Relaxed point defects in Cd4ZnS5 (R3m)

Each is one defect in a periodic cell, named by the atoms that it adds and removes. Nearby atoms may have rearranged, and its site needn't be the most stable one. Unless it was free, the lattice is the bulk crystal's, which may come from another functional.

One S vacancy (Cd28S34Zn7, charge +2), relaxed in r2SCAN+rVV10:
69
Lattice="-8.115 -7.0278 0 2.0287 -10.5416 0 0 -2.3426 16.7284" pbc="T T T"
S -6.092 -17.652 2.532
S -3.98 -14.018 2.533
S -6.082 -10.518 2.489
S -2.046 -10.547 2.489
S -4.036 -7.041 2.49
S -0.06 -6.98 2.542
S -2.03 -3.514 2.518
Cd -6.079 -15.232 2.774
Cd -4.083 -11.668 3.413
Cd -0.061 -11.727 3.403
Cd -6.03 -8.196 3.414
Cd -2.047 -8.247 3.417
Cd -4.014 -4.737 3.408
Cd 0.023 -4.622 3.406
S -0.09 -11.78 5.949
S -4.002 -11.677 5.96
S -6.082 -8.265 5.962
S -2.104 -8.181 5.966
S -3.948 -4.726 5.954
S -0.006 -4.572 5.954
Zn -2.043 -12.975 6.692
Zn -4.069 -9.381 6.655
Zn -1.93 -5.834 6.69
Zn -0.068 -2.274 6.696
Zn -6.072 -12.169 6.815
Zn -0.636 -9.728 6.816
Zn -5.464 -6.224 6.813
S -4.086 -16.379 8.922
S -6.09 -12.904 8.93
S 0.024 -9.356 8.922
S -2.013 -12.851 8.966
S -4.057 -9.372 8.957
S -2.067 -5.856 8.966
S 0.016 -2.371 8.969
Cd -6.087 -17.613 9.874
Cd -4.024 -14.03 9.868
Cd -6.065 -10.557 9.94
Cd -2.019 -10.513 9.936
Cd -4.093 -7.037 9.93
Cd -0.041 -7.007 9.867
Cd -2.031 -3.513 9.899
S -6.082 -17.561 12.37
S -4.073 -14.061 12.363
S -6.09 -10.535 12.422
S -2.017 -10.544 12.418
S -4.067 -7.026 12.412
S 0.012 -7.041 12.361
S -2.026 -3.499 12.393
Cd -6.085 -15.233 13.314
Cd -2.033 -15.21 13.28
Cd -4.056 -11.728 13.292
Cd 0.025 -11.707 13.324
Cd -6.1 -8.191 13.332
Cd -2.02 -8.19 13.291
Cd -0.013 -4.706 13.281
S -6.083 -15.251 15.834
S -1.997 -15.201 15.794
S -4.054 -11.717 15.803
S 0.03 -11.692 15.846
S -2.058 -8.182 15.804
S 0.003 -4.729 15.796
S -6.109 -8.186 15.852
Cd -4.002 -16.365 16.689
Cd -6.07 -12.899 16.684
Cd -2.015 -12.864 16.684
Cd -4.071 -9.381 16.684
Cd -0.045 -9.336 16.698
Cd -2.031 -5.856 16.722
Cd 0.001 -2.412 16.686

One S vacancy (Cd28S34Zn7, charge -2), loosely relaxed in r2SCAN+rVV10:
69
Lattice="-8.115 -7.0278 0 2.0287 -10.5416 0 0 -2.3426 16.7284" pbc="T T T"
Cd -6.387 -11.145 0.004
Cd 0.339 -6.468 0.011
S -4.12 -14.015 2.182
S -6.097 -17.532 2.497
S -2.069 -10.526 2.505
S -4.085 -7.005 2.514
S -2.053 -3.499 2.512
S -6.113 -10.506 2.561
S -0.052 -7.043 2.568
Cd -4.104 -11.784 3.348
Cd -4.179 -4.606 3.295
Cd -6.044 -15.151 3.351
Cd -0.015 -11.681 3.387
Cd -6.109 -8.18 3.431
Cd -0.016 -4.694 3.433
Cd -2.071 -8.195 3.451
S -6.071 -15.223 5.933
S -4.056 -11.728 5.934
S 0.012 -11.689 5.949
S -4.049 -4.674 5.898
S -6.084 -8.193 5.988
S -2.052 -8.202 6.004
S -0.012 -4.686 5.988
Zn -4.034 -16.382 6.599
Zn -6.084 -12.894 6.612
Zn -2.013 -12.881 6.587
Zn -4.066 -9.396 6.635
Zn 0.006 -9.35 6.619
Zn -2.025 -5.86 6.649
Zn 0.005 -2.343 6.612
S -4.026 -16.397 8.917
S -6.102 -12.904 8.937
S -1.985 -12.88 8.908
S -0.003 -9.352 8.947
S 0.012 -2.36 8.929
S -4.046 -9.391 8.962
S -1.982 -5.879 8.99
Cd -6.075 -17.572 9.83
Cd -4.034 -14.039 9.829
Cd -6.081 -10.564 9.889
Cd -2.009 -10.562 9.915
Cd -4.043 -7.035 9.896
Cd -2.012 -3.519 9.908
Cd 0.044 -7.058 10.034
S -6.057 -17.59 12.319
S -4.018 -14.059 12.315
S -6.057 -10.574 12.401
S -2.026 -10.577 12.435
S -3.995 -7.036 12.414
S -1.959 -3.507 12.427
S 0.236 -7.183 12.553
Cd -2.007 -15.199 13.339
Cd -6.077 -8.214 13.328
Cd -4.055 -11.786 13.403
Cd 0.068 -11.679 13.394
Cd -1.939 -8.205 13.37
Cd 0.043 -4.787 13.351
Cd -5.738 -15.422 13.746
S -6.086 -8.126 15.842
S -2.045 -15.102 15.858
S -4.309 -11.947 15.913
S 0.045 -11.367 15.907
S -2.095 -8.309 15.878
S -0.019 -4.679 15.861
Cd -4.511 -16.067 16.086
Cd 1.989 -12.835 16.655
Cd -1.988 -12.697 16.668
Cd -4.177 -9.532 16.691
Cd -2.106 -5.901 16.672

One S vacancy (Cd28S34Zn7, charge +1, atomic moments summing to 0.4 μB), loosely relaxed in r2SCAN+rVV10:
69
Lattice="-8.115 -7.0278 0 2.0287 -10.5416 0 0 -2.3426 16.7284" pbc="T T T"
Cd -6.082 -17.542 0.082
Cd -4.089 -14.075 0.081
Cd 0.033 -7.044 0.078
S -6.086 -10.532 2.495
S -2.03 -10.549 2.501
S -4.042 -7.028 2.498
S -2.024 -3.517 2.486
S -6.079 -17.458 2.615
S -4.157 -14.12 2.615
S 0.104 -7.089 2.613
Cd 0.025 -11.711 3.35
Cd -4.058 -11.739 3.351
Cd -6.093 -8.188 3.366
Cd -2.005 -8.195 3.369
Cd -4.066 -4.675 3.357
Cd 0.004 -4.71 3.351
Cd -6.085 -15.233 3.928
S -0.06 -11.767 5.918
S -4.004 -11.679 5.919
S -6.084 -8.267 5.933
S -2.098 -8.183 5.931
S -3.96 -4.701 5.923
S -0.014 -4.606 5.917
Zn -2.032 -12.946 6.649
Zn -4.067 -9.384 6.622
Zn -0.048 -2.302 6.641
Zn -6.071 -12.331 6.694
Zn -0.464 -9.629 6.687
Zn -5.616 -6.126 6.68
Zn -1.949 -5.844 6.653
S -4.089 -16.374 8.865
S -6.094 -12.913 8.876
S -2.005 -12.849 8.941
S -4.064 -9.371 8.931
S 0.038 -9.349 8.873
S -2.072 -5.856 8.943
S 0.01 -2.377 8.932
Cd -6.084 -17.61 9.835
Cd -4.025 -14.032 9.831
Cd -0.036 -7.008 9.844
Cd -6.067 -10.576 9.887
Cd -2.005 -10.493 9.876
Cd -4.113 -7.034 9.882
Cd -2.033 -3.518 9.888
S -6.086 -17.56 12.34
S -4.07 -14.057 12.336
S -6.09 -10.544 12.381
S -2.012 -10.53 12.37
S -4.067 -7.028 12.383
S 0.002 -7.024 12.351
S -2.041 -3.511 12.396
Cd -6.088 -15.229 13.301
Cd -2.051 -15.221 13.313
Cd -4.046 -11.718 13.277
Cd 0.017 -11.703 13.313
Cd -6.104 -8.197 13.312
Cd -2.025 -8.19 13.31
Cd -0.007 -4.691 13.312
S -6.086 -15.236 15.819
S -2.073 -15.248 15.835
S -4.053 -11.713 15.791
S 0.014 -11.708 15.83
S -6.093 -8.195 15.828
S -1.986 -8.216 15.83
S -0.003 -4.643 15.833
Cd -6.089 -12.885 16.693
Cd -2.022 -12.888 16.699
Cd -4.049 -9.368 16.695
Cd -2.033 -5.856 16.684

One S vacancy (Cd28S34Zn7, charge -1, atomic moments summing to 0.5 μB), relaxed in r2SCAN+rVV10:
69
Lattice="-8.115 -7.0278 0 2.0287 -10.5416 0 0 -2.3426 16.7284" pbc="T T T"
S -4.127 -14.009 2.224
S -6.101 -17.543 2.504
S -6.124 -10.545 2.478
S -2.064 -10.514 2.504
S -4.093 -7.005 2.507
S -0.019 -7.01 2.491
S -2.069 -3.495 2.511
Cd -4.177 -4.618 3.328
Cd -6.059 -15.163 3.374
Cd -4.101 -11.758 3.367
Cd -0.024 -11.683 3.416
Cd -6.111 -8.218 3.406
Cd -2.045 -8.166 3.418
Cd -0.031 -4.68 3.442
S -6.077 -15.222 5.939
S -4.057 -11.727 5.935
S -4.058 -4.679 5.913
S 0.002 -11.697 5.971
S -6.085 -8.204 5.963
S -2.035 -8.193 5.973
S -0.004 -4.679 5.988
Zn -4.042 -16.395 6.599
Zn -6.079 -12.893 6.621
Zn -2.025 -12.889 6.609
Zn -4.057 -9.39 6.609
Zn 0.006 -9.355 6.627
Zn -2.023 -5.859 6.644
Zn 0.007 -2.334 6.634
S -4.029 -16.405 8.923
S -6.088 -12.903 8.948
S -2.013 -12.898 8.936
S -4.038 -9.386 8.938
S 0.004 -9.361 8.957
S -1.978 -5.878 8.984
S 0.015 -2.33 8.956
Cd -6.069 -17.549 9.879
Cd -4.05 -14.066 9.873
Cd -6.072 -10.555 9.866
Cd -2.013 -10.564 9.893
Cd -4.035 -7.039 9.877
Cd -2.008 -3.519 9.886
Cd 0.047 -7.057 10.001
S -6.048 -17.539 12.393
S -4.055 -14.091 12.386
S -6.057 -10.571 12.39
S -2.016 -10.576 12.421
S -3.994 -7.037 12.404
S -1.963 -3.511 12.417
S 0.203 -7.16 12.539
Cd -1.992 -15.212 13.327
Cd -6.06 -8.221 13.311
Cd 0.043 -4.764 13.342
Cd -4.043 -11.768 13.371
Cd 0.064 -11.695 13.368
Cd -1.955 -8.214 13.352
Cd -5.861 -15.345 13.754
S -2.123 -15.124 15.849
S -6.109 -8.081 15.832
S -4.281 -11.868 15.891
S 0.068 -11.456 15.894
S -2.016 -8.289 15.875
S -0.005 -4.749 15.865
Cd -4.547 -16.07 16.268
Cd -6.276 -13.452 16.656
Cd -2.005 -12.716 16.681
Cd -4.148 -9.445 16.694
Cd 0.378 -8.941 16.67
Cd -2.15 -5.884 16.688
Cd 0.002 -2.353 16.682

One Cd vacancy (Cd27S35Zn7, charge -2), relaxed in r2SCAN+rVV10:
69
Lattice="-8.115 -7.0278 0 2.0287 -10.5416 0 0 -2.3426 16.7284" pbc="T T T"
S -6.085 -17.575 2.306
S -4.083 -14.06 2.514
S -2.014 -10.559 2.517
S -6.079 -10.519 2.514
S -4.061 -7.043 2.514
S 0.016 -7.022 2.51
S -2.044 -3.502 2.513
Cd -6.093 -15.357 3.369
Cd -4.057 -11.716 3.393
Cd 0.11 -11.658 3.374
Cd -2.017 -8.206 3.394
Cd -6.188 -8.135 3.375
Cd -4.07 -4.691 3.396
Cd 0 -4.674 3.392
S -6.092 -15.226 5.956
S -4.056 -11.713 5.96
S -0.002 -11.716 5.955
S -6.082 -8.2 5.959
S -2.026 -8.199 5.962
S -4.064 -4.684 5.963
S 0.001 -4.683 5.96
Zn -4.067 -16.404 6.61
Zn -6.079 -12.891 6.602
Zn -2.022 -12.881 6.608
Zn -4.056 -9.374 6.605
Zn 0.008 -9.384 6.612
Zn -2.028 -5.857 6.605
Zn 0.005 -2.335 6.608
S -4.06 -16.397 8.937
S -6.085 -12.88 8.931
S -2.028 -12.885 8.935
S -4.054 -9.375 8.934
S 0.003 -9.368 8.94
S -2.033 -5.854 8.932
S 0.001 -2.343 8.932
Cd -6.086 -17.575 9.888
Cd -4.059 -14.054 9.877
Cd -6.086 -10.54 9.886
Cd -2.023 -10.545 9.882
Cd -4.059 -7.033 9.877
Cd 0 -7.023 9.874
Cd -2.025 -3.513 9.885
S -6.089 -17.587 12.389
S -4.059 -14.052 12.39
S -2.007 -10.551 12.395
S -6.102 -10.529 12.387
S -4.079 -7.038 12.391
S -0.001 -7.002 12.386
S -2.014 -3.506 12.385
Cd -6.096 -15.246 13.339
Cd -2.008 -15.225 13.341
Cd -4.071 -11.694 13.344
Cd -2.028 -8.197 13.342
Cd 0.008 -11.722 13.462
Cd -6.096 -8.202 13.461
Cd 0.001 -4.676 13.459
S -6.096 -15.196 15.849
S -2.056 -15.243 15.852
S 0.235 -11.853 15.91
S -4.031 -11.71 15.854
S -6.326 -8.336 15.909
S -2.027 -8.192 15.858
S -0.001 -4.415 15.907
Cd -4.084 -16.537 16.674
Cd -6.193 -12.796 16.676
Cd -1.903 -12.832 16.679
Cd 0.005 -9.514 16.668
Cd -4.18 -9.296 16.675
Cd -1.913 -5.775 16.673

One Cd vacancy (Cd27S35Zn7, charge -1, atomic moments summing to 0.7 μB), relaxed in r2SCAN+rVV10:
69
Lattice="-8.115 -7.0278 0 2.0287 -10.5416 0 0 -2.3426 16.7284" pbc="T T T"
S -6.076 -17.578 2.273
S -4.089 -14.067 2.526
S -2.012 -10.563 2.514
S -6.079 -10.517 2.521
S -4.06 -7.038 2.516
S 0.015 -7.031 2.509
S -2.034 -3.491 2.527
Cd -6.103 -15.372 3.388
Cd -4.056 -11.714 3.413
Cd 0.12 -11.638 3.392
Cd -2.021 -8.211 3.412
Cd -6.192 -8.126 3.393
Cd -4.065 -4.687 3.414
Cd 0.004 -4.683 3.41
S -6.093 -15.229 5.957
S -4.056 -11.714 5.965
S 0 -11.711 5.957
S -6.082 -8.199 5.961
S -2.026 -8.199 5.966
S -4.063 -4.684 5.967
S 0.001 -4.683 5.964
Zn -4.067 -16.404 6.615
Zn -6.08 -12.892 6.603
Zn -2.02 -12.88 6.61
Zn -4.056 -9.373 6.607
Zn 0.007 -9.381 6.62
Zn -2.028 -5.858 6.612
Zn 0.005 -2.333 6.609
S -4.06 -16.399 8.941
S -6.086 -12.884 8.931
S -2.027 -12.882 8.937
S -4.052 -9.375 8.934
S 0.003 -9.363 8.947
S -2.036 -5.856 8.94
S -0.001 -2.342 8.934
Cd -6.087 -17.574 9.876
Cd -4.057 -14.054 9.862
Cd -6.086 -10.541 9.858
Cd -2.022 -10.544 9.872
Cd -4.062 -7.036 9.87
Cd 0 -7.019 9.87
Cd -2.026 -3.514 9.87
S -6.1 -17.585 12.389
S -4.06 -14.051 12.387
S -6.093 -10.535 12.373
S -2.006 -10.545 12.394
S -4.084 -7.042 12.397
S -0.003 -6.994 12.397
S -2.025 -3.503 12.384
Cd -6.093 -15.244 13.317
Cd -2.016 -15.228 13.321
Cd -4.061 -11.698 13.323
Cd -2.028 -8.197 13.327
Cd 0 -11.723 13.444
Cd -6.107 -8.214 13.41
Cd 0.004 -4.659 13.404
S -2.073 -15.256 15.846
S -6.129 -15.197 15.841
S -4.014 -11.709 15.844
S 0.247 -11.87 15.9
S -6.293 -8.32 15.887
S -2.023 -8.165 15.857
S 0.015 -4.451 15.884
Cd -4.122 -16.501 16.717
Cd -6.145 -12.8 16.707
Cd -1.898 -12.84 16.694
Cd -0.017 -9.527 16.687
Cd -4.157 -9.311 16.699
Cd -1.951 -5.763 16.718

One Zn vacancy (Cd28S35Zn6, charge -1, atomic moments summing to 0.7 μB), relaxed in r2SCAN+rVV10:
69
Lattice="-8.115 -7.0278 0 2.0287 -10.5416 0 0 -2.3426 16.7284" pbc="T T T"
Cd -4.063 -14.053 0.022
Cd -6.088 -10.55 0.039
Cd -2.024 -10.533 0.006
Cd -8.11 -7.042 -0.001
Cd -4.057 -7.028 0.029
Cd 0.006 -7.022 0.031
Cd -2.039 -3.512 -0.001
S -6.076 -17.585 2.509
S -4.077 -14.047 2.532
S -6.096 -10.564 2.546
S -2.021 -10.524 2.517
S -4.06 -7.027 2.547
S 0.012 -7.013 2.538
S -2.051 -3.516 2.507
Cd -6.088 -15.244 3.51
Cd -4.049 -11.71 3.514
Cd 0.004 -11.718 3.462
Cd -6.088 -8.222 3.491
Cd -2.012 -8.19 3.49
Cd -4.073 -4.675 3.491
Cd -0.024 -4.68 3.543
S -6.098 -15.448 5.977
S 0.015 -11.695 5.99
S -3.856 -11.598 5.983
S -6.062 -8.268 6.011
S -2.001 -8.136 6.01
S -4.145 -4.681 6.008
S -0.155 -4.608 6
Zn -4.122 -16.484 6.633
Zn -2.012 -12.844 6.632
Zn -3.963 -9.37 6.642
Zn 0.015 -9.383 6.643
Zn -2.072 -5.746 6.617
Zn -0.039 -2.381 6.634
S -6.062 -12.901 8.642
S -4.045 -16.393 8.968
S -2.01 -12.901 8.965
S -4.075 -9.372 8.975
S -0.013 -9.353 8.974
S -2.032 -5.871 8.959
S 0.027 -2.336 8.97
Cd -6.085 -17.557 9.838
Cd -4.158 -13.986 9.766
Cd -6.088 -10.703 9.77
Cd -2.039 -10.55 9.84
Cd 0.117 -6.94 9.755
Cd -2.003 -3.527 9.839
Cd -4.057 -7.032 9.868
S -4.057 -14.049 12.327
S -6.088 -10.541 12.328
S 0.002 -7.029 12.316
S -6.085 -17.559 12.374
S -2.037 -10.547 12.377
S -4.054 -7.029 12.396
S -2.02 -3.514 12.376
Cd -6.085 -15.205 13.272
Cd -2.038 -15.213 13.273
Cd -4.077 -11.72 13.284
Cd 0.002 -11.71 13.282
Cd -6.092 -8.212 13.28
Cd -2.008 -8.201 13.28
Cd 0.016 -4.701 13.27
S -6.088 -15.222 15.799
S -2.041 -15.218 15.8
S -4.068 -11.711 15.812
S 0.008 -11.703 15.807
S -6.082 -8.197 15.808
S -2.027 -8.204 15.808
S 0.004 -4.699 15.796

One interstitial S atom (Cd28S36Zn7, charge -2), relaxed in r2SCAN+rVV10:
71
Lattice="-8.115 -7.0278 0 2.0287 -10.5416 0 0 -2.3426 16.7284" pbc="T T T"
Cd -4.076 -14.038 0.011
Cd -2.028 -10.533 0.013
Cd -8.099 -7.021 0.034
Cd 0.004 -7.024 0.017
Cd -2.027 -3.51 0.042
S -6.07 -17.55 2.526
S -4.063 -14.039 2.505
S -6.087 -10.547 2.48
S -2.009 -10.528 2.503
S -4.065 -7.01 2.481
S 0.006 -7.021 2.513
S -2.026 -3.502 2.514
Cd -6.08 -15.211 3.528
Cd -4.053 -11.697 3.455
Cd -6.073 -8.205 3.464
Cd -2.035 -8.183 3.457
Cd 0.015 -11.707 3.569
Cd -4.056 -4.67 3.56
Cd -0.004 -4.678 3.57
S 0.082 -11.008 5.942
S -4.738 -5.032 5.912
S 0.642 -5.049 5.927
S -2.034 -3.562 5.918
S -6.094 -15.195 6.036
S -3.709 -11.681 5.957
S -6.213 -8.509 5.969
S -2.23 -7.947 5.964
Zn -4.441 -16.805 6.599
Zn -5.545 -12.971 6.611
Zn -1.553 -12.552 6.597
Zn -4.058 -9.386 6.578
Zn -0.155 -8.878 6.599
Zn -2.616 -5.672 6.617
Zn 0.07 -2.902 6.606
S -1.991 -12.839 8.912
S -4.057 -9.376 8.919
S -2.106 -5.865 8.923
S 0.015 -2.405 8.921
S -4.145 -16.51 8.952
S -5.95 -12.891 8.958
S -0.054 -9.252 8.954
Cd -6.216 -17.618 9.77
Cd -3.96 -14.149 9.761
Cd -6.065 -10.557 9.835
Cd -2.022 -10.518 9.83
Cd -4.102 -7.051 9.845
Cd 0.029 -6.9 9.753
Cd -2.035 -3.53 9.787
S -6.117 -17.582 12.326
S -4.033 -14.079 12.322
S 0.003 -6.989 12.315
S -2.033 -3.519 12.348
S -6.082 -10.541 12.373
S -2.024 -10.527 12.369
S -4.063 -7.035 12.38
Cd -6.092 -15.226 13.213
Cd -4.047 -11.739 13.243
Cd -2.019 -15.232 13.294
Cd -0.007 -11.728 13.284
Cd -6.113 -8.191 13.268
Cd -2.002 -8.179 13.266
Cd -0.005 -4.674 13.291
S -6.097 -15.226 15.745
S -2.028 -15.223 15.806
S -4.052 -11.715 15.763
S 0.01 -11.712 15.799
S -6.088 -8.183 15.786
S -2.019 -8.186 15.786
S -0.002 -4.675 15.804
Cd -6.078 -12.892 16.716
Cd -4.054 -9.371 16.714

One interstitial S atom (Cd28S36Zn7, charge -1, atomic moments summing to 0.7 μB), relaxed in r2SCAN+rVV10:
71
Lattice="-8.115 -7.0278 0 2.0287 -10.5416 0 0 -2.3426 16.7284" pbc="T T T"
Cd -4.102 -14.011 0.016
Cd -2.055 -10.507 0.024
Cd 2.005 -10.516 0.022
Cd -4.073 -6.989 -0.001
Cd -0.027 -6.976 0.036
S -6.122 -10.481 2.409
S -6.112 -17.517 2.528
S -4.103 -13.984 2.523
S -2.091 -10.51 2.529
S -4.102 -6.968 2.507
S -2.098 -3.443 2.453
S -0.048 -6.956 2.554
Cd -2.082 -8.161 3.434
Cd -6.118 -15.169 3.464
Cd -0.04 -11.664 3.472
Cd -4.166 -11.643 3.51
Cd -6.116 -8.189 3.452
Cd -4.094 -4.629 3.477
Cd -0.077 -4.603 3.496
S -6.951 -11.415 5.699
S -1.561 -4.025 5.867
S -6.17 -15.199 5.993
S -3.701 -11.766 5.99
S 0.095 -11.419 5.964
S -6.063 -8.177 5.976
S -2.147 -8.147 5.965
S -4.487 -4.777 5.966
Zn -1.617 -13.042 6.53
Zn -4.063 -9.457 6.591
Zn -0.102 -9.212 6.622
Zn 0.059 -2.377 6.602
Zn -4.311 -16.502 6.654
Zn -5.668 -12.99 6.682
Zn -2.498 -5.934 6.682
S -1.969 -12.959 8.869
S -4.076 -9.432 8.92
S -0.038 -9.368 8.95
S -0.001 -2.382 8.931
S -4.124 -16.47 8.982
S -6.029 -12.952 8.975
S -2.114 -5.945 8.98
Cd -3.98 -14.118 9.83
Cd -6.099 -10.598 9.819
Cd -2.04 -10.627 9.775
Cd -0.009 -7.033 9.812
Cd -2.01 -3.589 9.821
Cd -6.163 -17.624 9.859
Cd -4.133 -7.121 9.884
S -2.032 -10.55 12.312
S -0.017 -7.019 12.344
S -6.125 -17.585 12.383
S -4.061 -14.064 12.355
S -6.104 -10.547 12.351
S -4.091 -7.051 12.401
S -2.05 -3.516 12.356
Cd -4.058 -11.711 13.241
Cd -6.104 -15.229 13.259
Cd -2.04 -15.238 13.282
Cd -0.038 -11.727 13.31
Cd -6.127 -8.221 13.305
Cd -2.031 -8.22 13.259
Cd -0.022 -4.685 13.271
S -6.123 -15.194 15.778
S -2.078 -15.182 15.794
S -4.045 -11.657 15.754
S -0.025 -11.668 15.827
S -6.116 -8.161 15.819
S -2.045 -8.166 15.78
S -0.027 -4.641 15.78
Cd -6.078 -12.829 16.657
Cd -2.066 -5.813 16.694

Cd in place of one S atom (Cd29S34Zn7, charge +2), loosely relaxed in r2SCAN+rVV10:
70
Lattice="-8.115 -7.0278 0 2.0287 -10.5416 0 0 -2.3426 16.7284" pbc="T T T"
Cd -6.087 -17.532 0.095
Cd -4.1 -14.083 0.086
Cd 0.035 -7.046 0.09
S -6.085 -10.528 2.466
S -2.035 -10.538 2.473
S -4.051 -7.026 2.47
S -2.03 -3.513 2.459
S -6.086 -17.442 2.64
S -4.17 -14.117 2.633
S 0.101 -7.084 2.636
Cd -4.061 -11.721 3.324
Cd 0.008 -11.714 3.31
Cd -6.088 -8.189 3.334
Cd -2.022 -8.195 3.342
Cd -4.065 -4.678 3.318
Cd 0.002 -4.686 3.313
Cd -6.089 -15.225 3.95
S -0.08 -11.801 5.89
S -3.978 -11.669 5.907
S -6.079 -8.298 5.912
S -2.12 -8.179 5.922
S -3.912 -4.719 5.894
S -0.021 -4.562 5.895
Zn -2.022 -12.996 6.636
Zn -4.06 -9.396 6.616
Zn -1.897 -5.838 6.644
Zn -6.063 -12.168 6.676
Zn -0.627 -9.733 6.682
Zn -5.422 -6.244 6.672
Zn -0.076 -2.269 6.652
Cd -6.064 -15.235 6.803
S -4.157 -16.33 8.782
S -6.094 -12.989 8.8
S 0.118 -9.299 8.793
S -1.982 -12.817 8.925
S -4.058 -9.37 8.928
S -2.106 -5.859 8.932
S 0.02 -2.409 8.937
Cd -6.077 -17.669 9.87
Cd -3.972 -14 9.853
Cd -6.049 -10.61 9.878
Cd -1.969 -10.458 9.866
Cd -4.154 -7.03 9.885
Cd -0.082 -6.973 9.886
Cd -2.039 -3.526 9.906
S -6.085 -17.559 12.342
S -4.08 -14.062 12.327
S -1.991 -10.518 12.344
S -0.026 -14.055 12.398
S -6.097 -10.556 12.355
S -4.087 -7.027 12.368
S 0.004 -7.017 12.362
Cd -4.033 -11.711 13.239
Cd -6.091 -15.231 13.312
Cd -2.064 -15.226 13.318
Cd 0.019 -11.71 13.322
Cd -6.109 -8.215 13.316
Cd -2.033 -8.186 13.304
Cd -0.016 -4.678 13.322
S -4.055 -11.709 15.747
S -2.091 -15.251 15.828
S -6.09 -15.238 15.817
S 0.015 -11.702 15.83
S -6.101 -8.197 15.823
S -1.978 -8.219 15.816
S -0.007 -4.629 15.832
Cd -2.04 -5.856 16.648
Cd -6.086 -12.876 16.657
Cd -2.032 -12.884 16.665
Cd -4.047 -9.372 16.66

Cd in place of one S atom (Cd29S34Zn7, charge +4), relaxed in r2SCAN+rVV10:
70
Lattice="-8.115 -7.0278 0 2.0287 -10.5416 0 0 -2.3426 16.7284" pbc="T T T"
S -6.095 -17.648 2.542
S -3.992 -14.03 2.529
S -2.051 -10.554 2.483
S -6.081 -10.518 2.476
S -4.037 -7.047 2.495
S -0.055 -6.983 2.538
S -2.033 -3.52 2.505
Cd -6.084 -15.236 2.754
Cd -4.088 -11.682 3.347
Cd -0.062 -11.734 3.339
Cd -4.021 -4.736 3.341
Cd 0.023 -4.625 3.335
Cd -2.04 -8.251 3.353
Cd -6.036 -8.199 3.357
S -0.099 -11.787 5.912
S -3.993 -11.672 5.922
S -6.082 -8.279 5.931
S -2.112 -8.164 5.923
S -3.933 -4.725 5.912
S -0.02 -4.555 5.908
Zn -4.061 -9.38 6.546
Zn -2.047 -12.986 6.606
Zn -1.92 -5.827 6.611
Zn -0.079 -2.262 6.61
Zn -6.078 -12.037 6.73
Zn -0.738 -9.777 6.731
Zn -5.352 -6.285 6.737
Cd -6.081 -15.22 8.016
S -4.07 -16.412 8.891
S -6.077 -12.883 8.886
S -1.966 -12.844 8.894
S -4.041 -9.367 8.876
S 0.003 -9.352 8.881
S -2.099 -5.818 8.9
S 0.004 -2.418 8.895
Cd -2.028 -3.511 9.932
Cd -6.123 -17.789 10.012
Cd -3.856 -13.974 10.006
Cd -2.174 -10.615 9.997
Cd -6.056 -10.351 9.993
Cd -3.929 -7.124 9.99
Cd -0.174 -6.889 10.004
S -6.08 -17.562 12.429
S -4.076 -14.048 12.424
S -6.078 -10.573 12.417
S -1.985 -10.509 12.42
S -4.117 -7.015 12.415
S 0.002 -7.043 12.42
S -2.03 -3.498 12.392
Cd -2.021 -15.206 13.329
Cd -4.014 -11.697 13.342
Cd -2.067 -8.161 13.341
Cd -0.024 -4.689 13.329
Cd -6.088 -15.23 13.369
Cd 0.018 -11.724 13.38
Cd -6.108 -8.238 13.386
S -1.998 -15.207 15.812
S -4.051 -11.712 15.819
S -2.068 -8.187 15.82
S 0.005 -4.724 15.811
S -6.086 -15.256 15.857
S 0.027 -11.696 15.868
S -6.11 -8.194 15.871
Cd -4.003 -16.371 16.69
Cd -6.068 -12.9 16.679
Cd -2.018 -12.871 16.688
Cd -4.076 -9.384 16.701
Cd -0.052 -9.337 16.699
Cd -2.027 -5.858 16.717
Cd -0.002 -2.413 16.705

Cd in place of one S atom (Cd29S34Zn7, charge -2), loosely relaxed in r2SCAN+rVV10:
70
Lattice="-8.115 -7.0278 0 2.0287 -10.5416 0 0 -2.3426 16.7284" pbc="T T T"
Cd -5.868 -13.399 1.19
S -6.071 -17.549 2.508
S -6.065 -10.52 2.528
S -2.005 -10.54 2.473
S -4.02 -7.081 2.532
S -1.985 -3.536 2.486
S 0.079 -7.073 2.629
S -4.034 -14.093 2.939
Cd 0.019 -11.732 3.376
Cd -6.082 -8.194 3.438
Cd -3.948 -4.751 3.448
Cd -4.02 -11.65 3.499
Cd -1.98 -8.229 3.454
Cd 0.034 -4.703 3.454
Cd -6.104 -15.344 3.706
S -0.003 -11.706 5.94
S -4.054 -11.678 6.046
S -6.083 -8.193 5.992
S -2.043 -8.205 6.008
S -4.028 -4.697 6.014
S -0.002 -4.682 6.001
S -6.097 -15.259 6.191
Zn -2.015 -12.883 6.614
Zn 0 -2.344 6.599
Zn -4.01 -16.418 6.666
Zn -6.088 -12.865 6.654
Zn -4.06 -9.357 6.678
Zn -0.044 -9.398 6.682
Zn -2.021 -5.863 6.652
S -2.016 -12.877 8.929
S -0.003 -2.362 8.901
S -4.031 -16.412 8.967
S -6.101 -12.872 8.958
S -4.07 -9.363 8.992
S -0.062 -9.396 8.984
S -2.031 -5.855 8.959
Cd -6.101 -17.585 9.801
Cd -4.058 -14.049 9.832
Cd -2.07 -10.573 9.948
Cd -6.108 -10.54 9.894
Cd -4.04 -7.024 9.926
Cd -0.008 -7.037 9.882
Cd -2.025 -3.507 9.87
S -6.076 -17.606 12.271
S -4.069 -14.057 12.316
S -6.104 -10.592 12.392
S 0.038 -7.071 12.359
S -4.066 -7.013 12.421
S -1.991 -3.475 12.373
S -2.059 -10.565 12.451
Cd -2.011 -15.165 13.287
Cd -6.122 -8.242 13.308
Cd -2.021 -8.179 13.346
Cd -4.087 -11.767 13.373
Cd 0.054 -11.678 13.364
Cd -0.022 -4.758 13.359
Cd -5.991 -15.291 13.528
Cd -4.381 -16.176 15.689
Cd 0.469 -8.591 15.733
S -1.998 -15.083 15.803
S -6.005 -8.232 15.814
S -4.276 -11.987 15.877
S 0.004 -11.268 15.857
S -2.133 -8.313 15.863
S -0.142 -4.494 15.857
Cd -6.469 -13.249 16.556
Cd -1.952 -12.702 16.63
Cd -2.104 -5.926 16.64
Cd 1.959 -12.646 16.662
Cd -4.128 -9.605 16.708
